Relaxed structures from a DFT study of an O vacancy near the interface of amorphous ZrO2 on amorphous Al2O3

They can include metastable forms and reference structures, such as a clean host or a free molecule. Learned potentials proposed many of the starting structures, and made any amorphous part.

A periodic cell (Al104O315Zr80, charge +2), relaxed in HSE06:
499
Lattice="11 11 0 -11 11 0 0 0 23.5601" pbc="T T T"
Al 3.34 7.124 0.036
O 0.73 15.466 0.105
Al 3.31 18.168 0.083
O 0.735 4.495 0.18
Zr 0.032 6.517 0.232
Zr 0.042 17.561 0.169
Zr -6.315 13.269 0.409
Zr 1.152 20.477 0.42
O -1.381 3.089 0.536
O 3.775 5.402 0.535
O 7.226 7.294 0.455
Zr 1.11 9.428 0.451
Zr 4.651 13.266 0.468
O -1.4 14.036 0.49
O 3.758 16.43 0.546
O -3.826 7.21 0.588
O -1.772 10.813 0.643
O -8.658 11.163 0.623
Zr -2.827 12.715 0.743
Zr 8.125 12.809 0.789
Zr 4.583 9.923 0.923
Zr -2.918 8.88 1.036
Zr 8.132 8.928 1.036
O -0.912 8.181 1.118
Zr -6.428 10.019 1.064
O -0.815 19.337 1.059
O 1.698 7.543 1.253
O 1.724 18.557 1.25
O 4.439 7.73 1.392
O -6.549 7.799 1.407
O 8.607 10.982 1.426
O -3.592 4.925 1.6
O -3.574 16.024 1.586
O 0.897 1.942 1.697
O 6.359 9.789 1.708
O -4.493 9.993 1.688
Zr -5.654 5.788 1.91
Zr 5.346 5.775 1.929
O 4.176 11.996 1.917
O -6.521 12.076 1.99
O 0.953 12.985 1.983
O 4.969 14.645 2.017
O -5.959 14.659 2.005
O -0.807 5.751 2.109
O 2.934 9.818 2.06
O -0.787 16.916 2.087
Zr 0.026 3.784 2.21
Zr 0.086 14.756 2.155
O 0.571 9.893 2.399
O 0.858 20.785 2.43
O -3.836 12.511 2.506
O 6.851 12.578 2.503
O -7.582 9.89 2.698
Zr -8.883 11.584 2.785
Zr 2.037 11.645 2.839
Zr 2.926 7.923 3.11
Zr -0.409 8.172 3.138
O 8.529 8.95 3.1
O -2.485 9.06 3.094
O 1.612 15.442 3.088
Zr -0.326 19.036 3.082
O 1.598 4.358 3.152
Zr 2.994 18.959 3.243
Zr -2.689 5.311 3.369
O 3.894 6.157 3.367
O -4.318 6.686 3.38
O 6.657 6.69 3.381
Zr 7.443 10.801 3.379
Zr -2.675 16.356 3.359
O 3.953 17.17 3.374
O -1.509 3.566 3.594
Zr -5.757 13.383 3.569
Zr 5.178 13.385 3.638
O -1.464 14.64 3.564
Zr -3.632 10.764 3.681
O 1.224 7.189 3.897
O 1.294 18.086 3.895
O -7.649 12.58 4.112
O -1.873 11.74 4.167
O 3.341 12.569 4.158
O -4.024 14.903 4.181
O 6.97 14.925 4.231
O 9.038 11.71 4.25
O -1.645 6.976 4.382
O 6.145 9.633 4.447
O -1.589 17.957 4.392
O -5.004 9.478 4.454
O -9.99 11.733 4.477
O 1.044 11.701 4.572
Zr 2.672 16.027 4.628
Zr 2.719 4.976 4.658
O -6.539 14.9 4.687
O 4.426 14.939 4.695
O 3.484 8.747 4.815
Zr -3.554 7.909 4.887
Zr 7.491 7.965 4.861
O -4.441 12.357 5.005
Zr -2.588 13.522 4.964
O -0.058 19.956 4.973
O -7.565 8.418 5.145
O -0.18 8.977 5.067
O 6.478 12.493 5.132
Zr 8.364 13.504 5.063
Zr 10.426 10.816 5.545
O -2.647 9.777 5.597
Zr -0.598 10.88 5.554
O 1.872 3.387 5.683
O -3.494 5.989 5.745
O 8.564 9.574 5.704
O 1.845 14.409 5.66
O -3.466 16.993 5.707
Zr -8.641 12.393 5.97
Zr 2.371 12.416 6.042
Zr -5.128 15.757 5.984
Zr 5.83 15.752 6.014
Zr -0.091 7.146 6.103
Zr 4.79 9.481 6.109
Zr -0.1 18.164 6.104
O 1.618 5.931 6.159
Zr -6.243 9.422 6.194
O 1.604 16.944 6.176
O -0.943 1.957 6.292
O -0.787 5.176 6.307
O -6.828 11.407 6.316
O 4.181 11.435 6.322
O -0.984 12.936 6.287
O -0.777 16.177 6.303
O 4.163 5.942 6.412
O 4.164 16.917 6.471
O 6.5 8.346 6.615
O -3.25 14.482 6.644
O -3.258 3.477 6.727
O -4.48 8.32 6.667
O -9.697 10.864 6.783
O 1.298 10.897 6.857
Zr 0.749 4.109 7.218
O -6.073 14.254 7.196
O 4.888 14.258 7.205
Zr 0.759 15.133 7.219
Zr -2.493 5.251 7.54
O 1.127 8.079 7.466
Zr 5.769 12.421 7.463
Zr -2.476 16.238 7.524
O 1.113 19.1 7.473
O -1.594 7.318 7.641
Zr -3.2 9.724 7.582
Zr 7.821 9.713 7.572
O -1.107 10.457 7.574
O 9.943 10.482 7.601
O 7.8 11.819 7.618
Zr -5.29 12.394 7.552
Zr 2.88 6.88 7.723
O -3.25 11.826 7.691
Zr 2.872 17.898 7.705
O -1.58 18.285 7.667
O 1.598 2.312 7.925
O 3.782 8.728 7.874
O 5.837 10.366 7.922
O 1.605 13.342 7.927
O -4.564 5.28 7.994
O -7.229 8.73 7.988
O -5.178 10.331 7.963
O -4.549 16.282 7.961
Zr -1.424 1.619 8.264
Zr -1.457 12.617 8.274
O -0.963 3.732 8.437
O -0.976 14.719 8.419
O 1.56 5.419 8.541
Zr 0.726 9.869 8.47
O 1.567 16.44 8.548
Zr 0.756 20.887 8.47
O -6.972 12.001 8.923
O 4 11.995 8.903
Zr -5.86 15.223 9.039
Zr 5.116 15.217 9.051
O 6.177 13.409 9.238
O -4.818 13.422 9.268
O 4.127 6.045 9.428
O 0.025 0.752 9.535
O -2.628 9.257 9.482
O 8.379 9.256 9.469
Zr 4.324 10.028 9.511
O -0.011 11.72 9.522
O 4.108 17.049 9.453
O -2.382 5.588 9.556
Zr -6.676 10.034 9.58
O -2.378 16.572 9.556
O 3.254 3.634 9.754
O -8.789 10.439 9.817
O 2.202 10.402 9.795
Zr -8.748 12.785 9.8
Zr 2.285 12.776 9.791
O 3.233 14.636 9.787
Zr -1.53 7.441 9.922
Zr -1.52 18.439 9.908
O 0.066 19.719 10.046
O -2.038 2.178 10.124
O 5.775 8.504 10.148
O 0.067 8.693 10.063
O -2.037 13.183 10.136
O 2.326 7.389 10.244
O -5.223 8.513 10.199
O 2.299 18.397 10.285
Zr 2.182 5.312 10.477
Zr 2.15 16.329 10.492
Zr -1.384 4.066 10.63
O 0.833 14.732 10.647
Zr -1.38 15.062 10.625
O 0.869 3.726 10.658
O 5.826 10.946 10.678
O -5.161 10.963 10.719
O -0.374 6.057 11.105
Zr -6.516 7.269 11.098
Zr 4.493 7.282 11.086
Zr -5.4 12.898 11.145
Zr 5.625 12.881 11.123
O -5.4 15.047 11.084
O 5.611 15.036 11.08
O -0.356 17.072 11.091
Zr -3.7 9.619 11.197
Zr 7.293 9.621 11.175
O 3.672 9.108 11.434
Zr -0.8 0.868 11.475
O -7.338 9.111 11.458
Zr -0.787 11.855 11.475
O -7.311 12.619 11.463
O 3.715 12.602 11.466
O -2.54 7.85 11.594
Zr 1.573 8.937 11.564
O -2.542 18.857 11.578
Zr 1.558 19.943 11.57
O 1.31 12.441 11.744
O 1.291 1.448 11.767
O -2.744 11.322 11.934
O 8.231 11.338 11.924
O -2.747 4.473 12.144
O -2.746 15.459 12.142
O 3.261 5.921 12.191
O -4.822 6.559 12.213
O 6.184 6.566 12.198
O 3.258 16.918 12.199
O -0.811 2.754 12.253
Al -4.468 4.825 12.294
O -0.013 10.114 12.3
O -0.802 13.732 12.272
Al -4.467 15.836 12.285
O -0.029 21.121 12.294
Al 0.895 3.187 12.383
Al 0.901 14.179 12.365
Al -0.218 6.277 12.871
Al -8.265 12.228 12.929
Al 2.745 12.215 12.929
O -4.511 13.086 12.943
O 6.475 13.11 12.939
Al -0.217 17.28 12.862
O 1.145 7.456 12.996
O 1.14 18.462 13.006
Al -3.432 7.343 13.115
O 6.977 9.105 13.137
Al -3.43 18.354 13.102
O 0.694 4.792 13.233
O -3.999 9.098 13.166
O 0.707 15.794 13.205
O -8.88 10.486 13.424
O 2.129 10.465 13.431
Al -2.871 12.317 13.52
Al 8.118 12.345 13.513
O 2.222 13.895 13.549
O 2.218 2.899 13.565
O -1.887 6.32 13.702
O -1.882 17.315 13.673
Al 2.76 6.583 13.801
O -6.733 11.647 13.806
O 4.255 11.642 13.833
O 9.837 11.77 13.836
Al 2.746 17.59 13.795
O -1.16 11.741 13.856
O -4.381 15.596 14.042
O -4.375 4.624 14.062
O -7.451 8.188 14.131
O 3.56 8.178 14.132
Al -10.673 10.688 14.062
Al 0.338 10.666 14.076
Al -2.589 15.546 14.119
Al -2.588 4.564 14.155
O -2.345 2.832 14.446
Al -7.402 10.023 14.424
Al -5.35 12.507 14.41
Al 5.629 12.529 14.408
Al 3.603 10.014 14.458
O -2.347 13.812 14.455
O 4.395 16.86 14.643
O 4.401 5.844 14.661
O -3.954 11.436 14.723
O 7.034 11.464 14.708
Al -4.138 9.657 14.844
Al 6.849 9.691 14.81
Al 1.529 15.083 14.835
Al 1.52 4.099 14.858
O -4.22 7.348 14.912
O 6.785 7.327 14.878
O 0.848 1.201 15.104
Al -0.778 2.134 15.094
O 0.87 12.19 15.082
Al -0.759 13.123 15.065
Al -6.104 7.53 15.17
Al 4.915 7.527 15.168
O 1.96 16.825 15.242
O 1.965 5.84 15.254
Al -5.592 15.585 15.311
Al 5.385 15.6 15.305
O -5.823 9.483 15.418
O 5.191 9.477 15.414
O -0.196 9.649 15.433
O -0.195 20.652 15.39
O -0.174 3.842 15.51
O -0.17 14.837 15.475
O -5.717 13.759 15.624
O 5.21 13.802 15.576
O 8.222 9.194 15.802
O -2.797 9.192 15.903
O -7.888 10.847 15.947
O -2.575 16.209 15.944
O -2.584 5.202 15.997
O 3.083 10.818 15.984
Al -2.811 7.308 16.103
Al -2.813 18.344 16.064
O 2.399 3.2 16.17
Al -8.809 12.36 16.221
O 2.373 14.178 16.173
Al 2.174 12.336 16.251
O -1.042 7.077 16.41
O -1.048 18.099 16.373
Al 9.3 10.438 16.527
O -1.308 12.232 16.504
O 9.606 12.234 16.489
Al -0.754 5.194 16.642
Al -1.663 10.426 16.573
Al -0.775 16.207 16.569
Al 0.041 8.443 16.711
Al 0.031 19.473 16.681
O -6.748 7.304 16.822
O 4.286 7.339 16.83
Al 2.302 6.27 16.991
O -5.135 15.875 17.049
Al 2.274 17.282 16.97
O 5.77 15.832 17.091
Al -6.684 10.313 17.187
Al 4.281 10.366 17.269
O 1.601 18.938 17.339
O 1.615 7.928 17.365
Al -5.439 13.358 17.397
Al 5.47 13.446 17.365
Al -3.424 4.698 17.52
O 0.743 5.52 17.543
O 5.273 11.768 17.546
O 7.221 13.875 17.55
Al -3.367 15.684 17.476
O 0.687 16.537 17.507
O -5.586 11.654 17.581
O -3.679 18.213 17.639
O -3.706 7.087 17.659
Al 8.475 12.67 17.735
O -3.697 13.851 17.661
O 7.984 10.993 17.777
Al -2.363 12.722 17.773
O -0.671 20.724 17.804
O -0.683 9.654 17.855
O -2.895 11.063 17.895
O -8.473 12.55 17.924
Al 2.563 3.388 17.96
Al -5.453 7.572 17.979
Al 5.571 7.641 17.977
O 2.42 12.568 17.981
Al 2.446 14.406 17.954
O 3.207 5.164 18.074
O -5.525 9.289 18.127
O -1.467 15.367 18.076
O 3.118 16.158 18.072
O -1.373 4.419 18.166
O 5.473 9.361 18.215
O -8.06 10.087 18.387
O 2.875 10.112 18.429
Al 4.915 4.977 18.63
O -6.562 14.15 18.586
O 4.292 14.14 18.655
Al 4.807 15.954 18.662
Al -4.242 10.332 18.75
Al 2.079 8.667 18.909
Al 6.844 10.273 18.863
Al 2.091 19.679 18.878
O 1.194 3.54 19.133
O 1.044 14.534 19.073
Al 0.181 5.018 19.212
Al 0.116 16.126 19.178
O -3.429 16.197 19.205
O -1.898 2.066 19.301
O -3.393 5.122 19.255
O -5.803 6.557 19.344
O 5.291 6.599 19.337
Al -3.026 6.978 19.434
Al -8.345 11.527 19.444
O -1.63 13.075 19.379
Al -3.014 18.03 19.411
Al -0.328 21.415 19.402
Al -0.413 10.307 19.477
Al 2.52 11.542 19.487
O -3.438 8.908 19.585
O -1.274 17.831 19.616
O 7.649 8.894 19.668
O -10.163 11.669 19.726
O 0.69 11.654 19.654
Al -2.263 14.955 19.737
Al -2.187 3.847 19.773
O -1.331 6.971 19.774
O 0.632 20.004 19.836
O 0.656 8.998 19.92
Al 0.183 13.347 20.052
O 1.074 6.245 20.209
O 3.02 7.917 20.168
O -4.387 11.452 20.185
O 1.104 17.258 20.159
O 2.996 18.96 20.181
O 6.682 11.424 20.275
Al 0.985 2.333 20.41
O -5.684 15.456 20.443
O -8.26 13.016 20.472
O 5.286 15.421 20.459
O 9.443 10.822 20.565
Al -2.83 12.264 20.638
Al -7.041 14.233 20.593
Al 3.869 14.184 20.588
Al -0.027 18.559 20.59
Al -0.015 7.568 20.701
O 3.704 10.645 20.736
O -1.562 10.809 20.726
Al 8.242 12.292 20.701
O 2.571 12.925 20.722
O -0.794 15.234 20.679
O -0.727 4.186 20.752
O -7.309 10.669 20.752
O -3.258 14.022 20.864
Al 2.67 6.307 21.01
O 7.802 14.045 21.031
Al 2.671 17.345 21
Al 5.724 6.107 21.142
O -3.845 6.981 21.085
O -3.746 18.015 21.128
Al -5.342 6.069 21.163
Al -3.888 8.702 21.26
O 2.934 15.554 21.309
O 2.956 4.529 21.354
Al 7.238 8.747 21.387
Al -7.104 8.927 21.386
Al 3.935 8.895 21.366
Al -5.765 11.305 21.421
Al 5.233 11.308 21.399
O 5.024 13.214 21.541
O -5.947 13.258 21.626
O -5.414 9.409 21.66
O 5.636 9.389 21.715
Al -4.617 14.474 21.827
Al 6.33 14.468 21.794
O -6.712 6.966 21.932
O 4.318 6.951 21.919
O 0.208 13.357 21.874
O 0.47 2.404 22.134
Al 9.547 10.667 22.309
Al 1.776 12.669 22.349
O 0.012 19.012 22.296
O 0.104 8.139 22.421
Al -1.894 10.607 22.447
O -2.931 12.004 22.377
O -2.778 9.132 22.52
O 8.479 12.049 22.484
O -4.559 16.093 22.53
Al -0.644 3.837 22.575
O -4.611 5.076 22.57
O 8.399 9.35 22.576
Al -0.667 14.84 22.556
O 1.944 6.347 22.675
O 1.945 17.363 22.667
O -1.57 16.461 22.936
O -1.578 5.496 22.95
O 3.147 8.935 23.041
Al 2.493 4.545 23.129
O -7.886 8.959 23.063
O -10.918 10.936 23.085
Al 2.498 15.605 23.092
O 1.475 11.161 23.189
O -5.938 11.369 23.206
O 4.984 11.377 23.175
O 2.816 13.804 23.3
Al 1.306 1.547 23.524
Al -3.254 5.66 23.54
O 6.546 13.678 23.459
O -8.206 13.78 23.466
O -4.368 13.758 23.513
Al -3.235 16.709 23.515

A periodic cell (Al104O315Zr80, charge +1, net moment 1 μB), relaxed in HSE06:
499
Lattice="11 11 0 -11 11 0 0 0 23.5601" pbc="T T T"
Al 1.413 12.895 0.007
Al 3.288 7.155 0.072
O 0.739 15.524 0.143
Al 3.304 18.209 0.1
O 0.713 4.502 0.167
Zr 0.008 6.526 0.19
Zr 0.031 17.593 0.157
O 1.872 11.227 0.343
Zr 0.957 9.449 0.371
Zr -6.33 13.242 0.4
Zr 4.721 13.252 0.413
Zr 1.126 20.499 0.422
O -1.373 3.072 0.54
O 7.116 7.274 0.491
O 3.73 5.427 0.57
O -3.924 7.221 0.566
O -8.68 11.172 0.614
O -1.381 14.089 0.562
O 3.763 16.501 0.575
Zr -2.821 12.744 0.789
Zr 8.144 12.769 0.78
O -2.011 10.839 0.874
Zr 4.499 9.956 1.024
O -0.968 8.213 1.071
Zr -2.994 8.906 1.064
Zr 8.053 8.922 1.066
Zr -6.483 10.024 1.093
O -0.883 19.314 1.061
O 1.595 7.61 1.28
O 1.684 18.588 1.266
O 4.366 7.756 1.431
O 8.577 10.936 1.42
O -6.592 7.836 1.453
O -3.59 4.966 1.604
O -3.584 16.024 1.616
O 0.882 1.958 1.69
O 6.296 9.787 1.75
O 0.964 13.117 1.729
O -4.587 9.96 1.77
Zr -5.642 5.811 1.902
Zr 5.329 5.785 1.897
O 4.157 12.04 1.886
O -6.59 12.069 1.988
O -5.977 14.65 1.992
O 4.992 14.659 1.994
O -0.806 5.801 2.124
O -0.758 16.91 2.11
Zr 0.012 3.804 2.188
Zr 0.013 14.929 2.223
O 0.613 9.877 2.345
O 6.808 12.553 2.418
O 0.769 20.837 2.409
O 3.181 9.84 2.548
O -3.928 12.523 2.543
O -7.662 9.886 2.731
Zr 2.02 11.599 2.726
Zr -8.912 11.604 2.787
O 1.593 4.341 3.139
Zr -0.398 8.106 3.07
O -2.51 9.028 3.112
O 8.485 8.953 3.119
Zr -0.367 19.084 3.078
Zr 2.95 7.91 3.228
O 1.592 15.424 3.168
Zr 2.981 18.946 3.277
Zr -2.7 5.325 3.377
O 3.907 6.121 3.375
O -4.327 6.705 3.386
O 6.625 6.713 3.387
Zr 7.394 10.823 3.43
Zr -2.755 16.362 3.428
O 3.947 17.155 3.39
O -1.51 3.585 3.581
Zr -5.774 13.371 3.557
Zr 5.158 13.357 3.563
O -1.496 14.663 3.607
Zr -3.646 10.762 3.663
O 1.208 7.155 3.926
O 1.245 18.144 3.92
O -1.894 11.748 4.137
O 3.301 12.536 4.093
O -7.665 12.573 4.121
O 9.067 11.737 4.159
O -4.058 14.891 4.197
O 6.963 14.913 4.207
O -1.634 6.971 4.374
O 0.988 11.737 4.45
O -1.614 17.965 4.391
O -5.009 9.485 4.479
O 6.069 9.585 4.455
O -10.005 11.748 4.482
Zr 2.713 4.944 4.646
O -6.554 14.873 4.7
O 4.442 14.873 4.708
Zr 2.733 15.996 4.673
Zr -3.541 7.917 4.884
Zr 7.466 7.98 4.863
O -0.175 8.976 4.995
O -4.456 12.353 5.047
O 6.537 12.394 4.965
Zr -2.613 13.502 4.982
Zr 8.36 13.497 5.015
O -0.123 19.976 4.986
O 3.473 8.459 5.071
O -7.559 8.373 5.186
Zr 10.393 10.848 5.524
Zr -0.608 10.861 5.507
O -2.635 9.786 5.593
O 1.849 3.376 5.684
O -3.48 5.977 5.714
O 8.473 9.685 5.66
O 1.862 14.391 5.68
O -3.475 16.974 5.674
Zr -8.647 12.386 5.978
Zr 2.348 12.393 5.954
Zr -5.143 15.733 5.993
Zr 5.866 15.71 6.001
O 1.633 5.919 6.15
Zr -0.064 7.149 6.051
Zr 4.79 9.461 6.141
Zr -0.081 18.161 6.072
Zr -6.23 9.42 6.201
O 1.62 16.933 6.165
O -0.993 1.925 6.278
O -0.766 5.182 6.297
O -6.838 11.395 6.324
O 4.166 11.434 6.313
O -0.994 12.924 6.267
O -0.761 16.181 6.304
O 4.173 5.886 6.451
O 4.166 16.863 6.462
O 6.513 8.332 6.641
O -3.265 3.482 6.682
O -4.463 8.314 6.673
O -3.247 14.48 6.655
O -9.717 10.866 6.78
O 1.279 10.877 6.762
Zr 0.764 4.125 7.229
O -6.078 14.243 7.204
O 4.916 14.245 7.216
Zr 0.768 15.126 7.23
O 1.129 8.089 7.432
Zr -2.474 5.262 7.518
Zr -5.28 12.392 7.543
Zr -2.47 16.248 7.511
O 1.12 19.094 7.455
O -1.598 7.323 7.615
Zr -3.186 9.722 7.577
Zr 7.815 9.72 7.575
O -1.092 10.453 7.554
O 9.916 10.476 7.586
Zr 5.715 12.398 7.562
O -1.594 18.306 7.635
Zr 2.894 6.893 7.683
O -3.24 11.823 7.695
O 7.758 11.826 7.665
Zr 2.884 17.895 7.679
O 1.589 2.313 7.927
O 3.781 8.726 7.942
O 5.821 10.336 7.943
O 1.585 13.31 7.926
O -4.544 5.28 7.978
O -7.216 8.715 7.994
O -5.173 10.33 7.959
O -4.541 16.28 7.96
Zr -1.444 1.614 8.263
Zr -1.443 12.613 8.26
O -0.966 3.729 8.414
Zr 0.74 9.878 8.437
O -0.967 14.722 8.409
O 1.577 5.446 8.537
O 1.581 16.443 8.542
Zr 0.738 20.883 8.458
O -6.974 12.003 8.919
O 4.031 12.003 8.925
Zr -5.864 15.233 9.04
Zr 5.13 15.238 9.05
O -4.82 13.427 9.263
O 6.182 13.43 9.273
O 4.124 6.059 9.445
O 0.001 0.736 9.526
O -2.365 5.597 9.537
O -2.624 9.266 9.479
O 8.373 9.258 9.476
Zr 4.321 10.025 9.549
O -0.013 11.713 9.515
O -2.37 16.581 9.537
O 4.116 17.059 9.452
Zr -6.68 10.037 9.575
O 3.252 3.638 9.752
O -8.798 10.437 9.796
O 2.204 10.431 9.774
Zr -8.739 12.787 9.794
Zr 2.265 12.785 9.792
O 3.246 14.633 9.765
Zr -1.525 7.453 9.908
Zr -1.528 18.444 9.909
O 0.074 8.708 10.024
O 0.066 19.708 10.037
O -2.036 2.19 10.12
O -2.035 13.185 10.117
O -5.225 8.519 10.198
O 5.773 8.512 10.183
O 2.311 7.394 10.287
O 2.299 18.393 10.301
Zr 2.178 5.327 10.48
Zr 2.167 16.328 10.489
O 0.864 3.735 10.644
Zr -1.377 4.073 10.618
O 0.853 14.729 10.643
Zr -1.382 15.065 10.619
O -5.167 10.967 10.713
O 5.833 10.962 10.697
O -0.362 6.074 11.093
Zr -6.52 7.281 11.104
Zr 4.484 7.283 11.105
Zr -5.396 12.903 11.141
Zr 5.599 12.896 11.147
O -5.397 15.056 11.08
O 5.597 15.053 11.088
O -0.363 17.068 11.094
Zr -3.704 9.626 11.193
Zr 7.295 9.625 11.189
O 3.659 9.123 11.443
Zr -0.802 0.873 11.472
O -7.343 9.122 11.451
Zr -0.801 11.859 11.469
O -7.307 12.618 11.463
O 3.691 12.604 11.472
O -2.534 7.86 11.585
Zr 1.558 8.943 11.564
O -2.54 18.857 11.586
Zr 1.554 19.941 11.571
O 1.291 12.442 11.743
O 1.293 1.453 11.751
O -2.763 11.342 11.924
O 8.234 11.342 11.923
O -2.742 4.478 12.119
O -2.744 15.47 12.125
O -0.807 2.76 12.246
O 3.264 5.914 12.204
O -4.816 6.578 12.199
O 6.183 6.572 12.204
O -0.812 13.743 12.248
O 3.262 16.913 12.204
Al -4.459 4.848 12.278
O -0.038 10.109 12.29
Al -4.46 15.842 12.283
O -0.034 21.121 12.285
Al 0.897 3.193 12.371
Al 0.891 14.183 12.369
Al -0.21 6.285 12.863
Al -8.267 12.227 12.927
Al 2.726 12.216 12.934
O -4.525 13.108 12.943
O 6.464 13.098 12.949
Al -0.215 17.278 12.865
O 1.147 7.467 13.002
O 1.141 18.461 13.009
Al -3.427 7.356 13.114
Al -3.43 18.354 13.116
O 0.703 4.799 13.217
O -4.003 9.109 13.158
O 6.984 9.106 13.153
O 0.696 15.79 13.213
O -8.885 10.483 13.41
O 2.11 10.467 13.411
Al -2.881 12.337 13.514
Al 8.111 12.34 13.513
O 2.211 2.896 13.559
O 2.206 13.889 13.554
O -1.877 6.322 13.682
O -1.882 17.315 13.682
Al 2.765 6.585 13.812
O 4.236 11.646 13.845
O -6.749 11.653 13.823
O -1.164 11.756 13.834
O 9.837 11.769 13.826
Al 2.763 17.584 13.81
O -4.359 4.647 14.036
O -4.364 15.634 14.043
Al -2.576 4.568 14.134
O -7.446 8.193 14.132
O 3.564 8.185 14.133
Al -10.676 10.684 14.058
Al 0.319 10.669 14.072
Al -2.579 15.562 14.137
O -2.348 2.832 14.433
Al -7.414 10.023 14.432
Al 3.578 10.011 14.445
Al -5.368 12.527 14.417
Al 5.622 12.518 14.429
O -2.344 13.827 14.439
O 4.4 16.881 14.647
O 4.398 5.871 14.669
O -3.963 11.457 14.708
O 7.038 11.455 14.71
Al -4.135 9.682 14.837
Al 6.856 9.682 14.831
Al 1.521 4.086 14.853
O -4.212 7.343 14.898
O 6.789 7.335 14.9
Al 1.524 15.068 14.853
O 0.843 1.195 15.099
Al -0.783 2.128 15.086
O 0.85 12.185 15.091
Al -0.777 13.118 15.086
Al -6.088 7.55 15.178
Al 4.917 7.543 15.189
O 1.959 5.83 15.256
Al -5.581 15.622 15.309
Al 5.415 15.632 15.29
O 1.964 16.812 15.25
O -5.815 9.496 15.418
O 5.185 9.492 15.425
O -0.196 9.646 15.426
O -0.197 20.64 15.382
O -0.178 3.838 15.488
O 5.223 13.845 15.537
O -0.175 14.83 15.489
O -5.761 13.822 15.568
O 8.225 9.178 15.828
O -2.776 9.181 15.851
O -2.572 5.21 15.968
O -7.934 10.805 15.953
O 3.035 10.763 15.97
O -2.57 16.207 15.973
Al -2.802 7.315 16.091
Al -2.801 18.315 16.092
O 2.382 3.19 16.177
Al -8.82 12.34 16.232
Al 2.17 12.31 16.249
O 2.374 14.163 16.184
O -1.032 7.089 16.407
O -1.027 18.083 16.387
Al 9.312 10.42 16.533
O -1.383 12.216 16.485
O 9.594 12.217 16.474
Al -0.768 5.19 16.618
Al -1.677 10.417 16.567
Al -0.766 16.182 16.614
Al 0.042 8.465 16.724
Al 0.048 19.461 16.674
O -6.688 7.353 16.837
O 4.331 7.376 16.854
Al 2.246 6.25 17
Al 2.247 17.243 16.989
O -5.148 15.885 17.063
O 5.831 15.87 17.056
Al -6.67 10.322 17.182
Al 4.328 10.315 17.191
Al -5.498 13.419 17.342
Al 5.479 13.442 17.31
O 1.616 18.917 17.332
O 1.615 7.919 17.364
O 5.25 11.772 17.362
Al -3.378 4.658 17.497
O 0.705 5.504 17.545
O -5.706 11.743 17.455
O 7.23 13.85 17.525
Al -3.366 15.654 17.506
O 0.701 16.501 17.545
O -3.751 13.848 17.552
O -3.67 7.128 17.663
Al 8.478 12.647 17.736
Al -2.486 12.656 17.749
O -3.651 18.167 17.676
O -2.981 10.982 17.816
O 8.011 10.964 17.813
O -0.645 20.715 17.8
O -0.655 9.714 17.86
O -8.534 12.547 17.939
Al 2.526 3.387 17.971
Al -5.406 7.616 17.991
Al 5.612 7.643 18.006
O 2.427 12.529 17.962
Al 2.499 14.371 17.976
O -1.425 4.367 18.112
O 3.182 5.18 18.072
O -1.425 15.351 18.114
O 3.163 16.162 18.064
O -5.481 9.343 18.173
O 5.543 9.373 18.203
O -8.044 10.082 18.393
O 2.964 10.072 18.423
Al 4.891 4.989 18.634
O -6.605 14.171 18.589
O 4.371 14.156 18.591
Al 4.867 15.971 18.622
Al 2.112 8.66 18.902
Al -4.136 10.235 18.868
Al 6.915 10.206 18.918
Al 2.111 19.666 18.866
O 1.152 3.551 19.141
Al 0.128 5.046 19.223
O -3.405 5.097 19.237
O 1.135 14.543 19.159
O -3.396 16.11 19.24
Al 0.125 16.051 19.226
O -1.889 2.04 19.302
O -5.741 6.574 19.346
O -1.84 13.016 19.32
O 5.304 6.594 19.363
Al -3.006 6.93 19.435
Al -8.345 11.519 19.449
Al -0.318 21.39 19.408
Al -0.354 10.361 19.509
Al 2.638 11.507 19.477
Al -3.006 17.931 19.458
O -3.357 8.829 19.644
O -1.278 6.817 19.667
O 7.665 8.815 19.716
O -1.27 17.799 19.659
Al -2.2 3.82 19.756
O -10.166 11.647 19.754
O 0.819 11.621 19.802
Al -2.2 14.812 19.76
O 0.648 19.979 19.824
O 0.656 8.965 19.875
O 1.104 6.223 20.195
O 3.023 7.92 20.192
O 1.11 17.232 20.183
O 3.012 18.945 20.17
O -4.33 11.41 20.252
O 6.683 11.407 20.276
Al 0.973 2.325 20.403
Al 0.938 13.307 20.417
O 5.318 15.428 20.442
O -8.273 13.017 20.47
O 2.7 13.014 20.504
O -5.689 15.446 20.455
Al -0.023 7.527 20.622
O 9.432 10.774 20.56
Al -7.048 14.229 20.597
Al 3.935 14.223 20.595
Al -0.014 18.542 20.589
O -0.761 4.193 20.747
O -1.561 10.745 20.715
Al -2.748 12.243 20.684
Al 8.247 12.267 20.699
O 3.726 10.642 20.77
O -7.3 10.659 20.76
O -0.764 15.18 20.765
Al 2.668 6.312 21.031
O -3.232 14.018 20.967
O 7.805 14.022 21.018
Al 2.681 17.345 21.007
O -3.781 6.944 21.131
Al -5.327 6.083 21.163
Al 5.692 6.08 21.185
O -3.748 17.938 21.185
Al -3.824 8.678 21.33
O 2.961 4.535 21.373
Al 7.228 8.674 21.424
Al -7.083 8.909 21.382
Al 3.93 8.891 21.399
Al -5.752 11.276 21.425
Al 5.256 11.277 21.436
O 2.977 15.57 21.354
O -5.387 9.375 21.628
O -5.962 13.237 21.625
O 5.037 13.232 21.607
O 5.64 9.355 21.698
Al -4.625 14.455 21.841
Al 6.36 14.477 21.8
O -6.698 6.983 21.933
O 4.301 6.957 21.956
O 0.453 2.41 22.125
O 0.417 13.377 22.166
O 0.016 8.01 22.333
Al 9.526 10.612 22.307
O 0.011 19.045 22.291
O -2.601 12.09 22.434
Al -1.673 10.593 22.546
O 8.476 12.011 22.474
Al -0.673 3.834 22.569
O -4.647 5.074 22.58
O -2.765 9.21 22.585
O 8.377 9.304 22.603
Al -0.687 14.863 22.588
O -4.635 16.06 22.602
O 1.933 6.356 22.694
O 1.953 17.403 22.675
O -1.616 5.471 22.963
O -1.597 16.494 22.977
Al 2.481 4.553 23.139
O -7.883 8.974 23.066
O 3.092 8.954 23.067
Al 2.526 15.659 23.124
O 0.054 21.938 23.078
O -5.922 11.335 23.213
O 5.084 11.343 23.218
O 2.873 13.912 23.445
Al 1.289 1.563 23.518
O 2.781 2.786 23.466
Al -3.288 5.687 23.53
O -4.385 13.693 23.509
O 6.619 13.712 23.456
Al -3.276 16.712 23.529
